Relaxed point defects in Fe4Ni5Al10 (P4/m)

Each is one defect in a periodic cell, named by the atoms that it adds and removes. Nearby atoms may have rearranged, and its site needn't be the most stable one. Unless it was free, the lattice is the bulk crystal's, which may come from another functional.

One Fe vacancy (Al40Fe15Ni20, net moment 1.6 μB), relaxed in r2SCAN:
75
Lattice="9.0592 0 -2.8593 0 -9.0592 -2.8593 -9.0592 9.0592 -5.7186" pbc="T T T"
Al -1.824 0.91 -10.007
Ni 0.895 -2.697 -8.576
Fe 3.617 -1.813 -8.578
Ni -2.686 -0.897 -8.577
Ni -6.356 0.856 -8.575
Ni 2.685 0.904 -8.606
Fe -3.638 1.825 -8.579
Ni -0.881 2.695 -8.605
Fe 1.816 3.618 -8.57
Ni -4.489 4.542 -8.579
Fe -1.801 5.445 -8.582
Al 2.712 -3.623 -7.15
Al -7.245 -0.922 -7.155
Al -4.526 -0.007 -7.152
Al 4.521 0 -7.152
Al -1.811 0.913 -7.155
Al 0.902 1.799 -7.153
Al -8.123 1.868 -7.205
Al -5.457 2.726 -7.176
Al -2.696 3.624 -7.152
Al -6.361 5.397 -7.178
Al -3.62 6.348 -7.15
Al -0.901 7.243 -7.155
Al 6.34 -5.429 -7.142
Al -3.628 -2.718 -7.148
Al 5.431 -2.715 -7.142
Al -0.9 -1.811 -7.14
Al 1.81 -0.908 -7.147
Al -0.002 4.528 -7.148
Al 2.714 5.431 -7.145
Al -4.531 9.049 -7.146
Fe 5.427 -7.246 -5.713
Ni 8.13 -6.38 -5.719
Fe 1.817 -5.44 -5.726
Ni 4.516 -4.532 -5.699
Fe -1.814 -3.617 -5.715
Ni 0.902 -2.705 -5.698
Fe 3.612 -1.817 -5.715
Ni -2.697 -0.894 -5.72
Ni 2.692 0.898 -5.721
Fe -3.617 1.814 -5.723
Ni -0.89 2.693 -5.718
Fe 1.812 3.609 -5.718
Ni -4.537 4.524 -5.738
Ni 4.53 4.526 -5.717
Fe -1.81 5.446 -5.718
Ni -8.158 6.349 -5.739
Fe -5.438 7.228 -5.722
Al 3.597 -6.331 -4.256
Al 6.351 -5.43 -4.292
Al 0.024 -4.54 -4.269
Al 2.695 -3.657 -4.26
Al 5.438 -2.708 -4.292
Al -0.911 -1.801 -4.297
Al 8.149 -1.804 -4.284
Al 1.812 -0.896 -4.289
Al 4.517 -0.004 -4.282
Al -1.809 0.912 -4.289
Al 7.239 0.908 -4.283
Al 0.903 1.802 -4.281
Al -5.426 2.706 -4.291
Al 3.631 2.706 -4.29
Al -2.708 3.625 -4.289
Al -0.004 4.529 -4.286
Al 0.936 -7.189 -4.231
Fe -1.786 -3.621 -2.86
Ni 0.878 -2.647 -2.86
Fe 3.602 -1.84 -2.859
Ni -2.701 -0.895 -2.859
Ni 6.362 -0.894 -2.858
Fe -3.614 1.808 -2.858
Ni 2.693 0.91 -2.832
Ni -0.884 2.694 -2.833
Al 0.027 -4.542 -1.453
Al 1.814 -0.909 -1.423
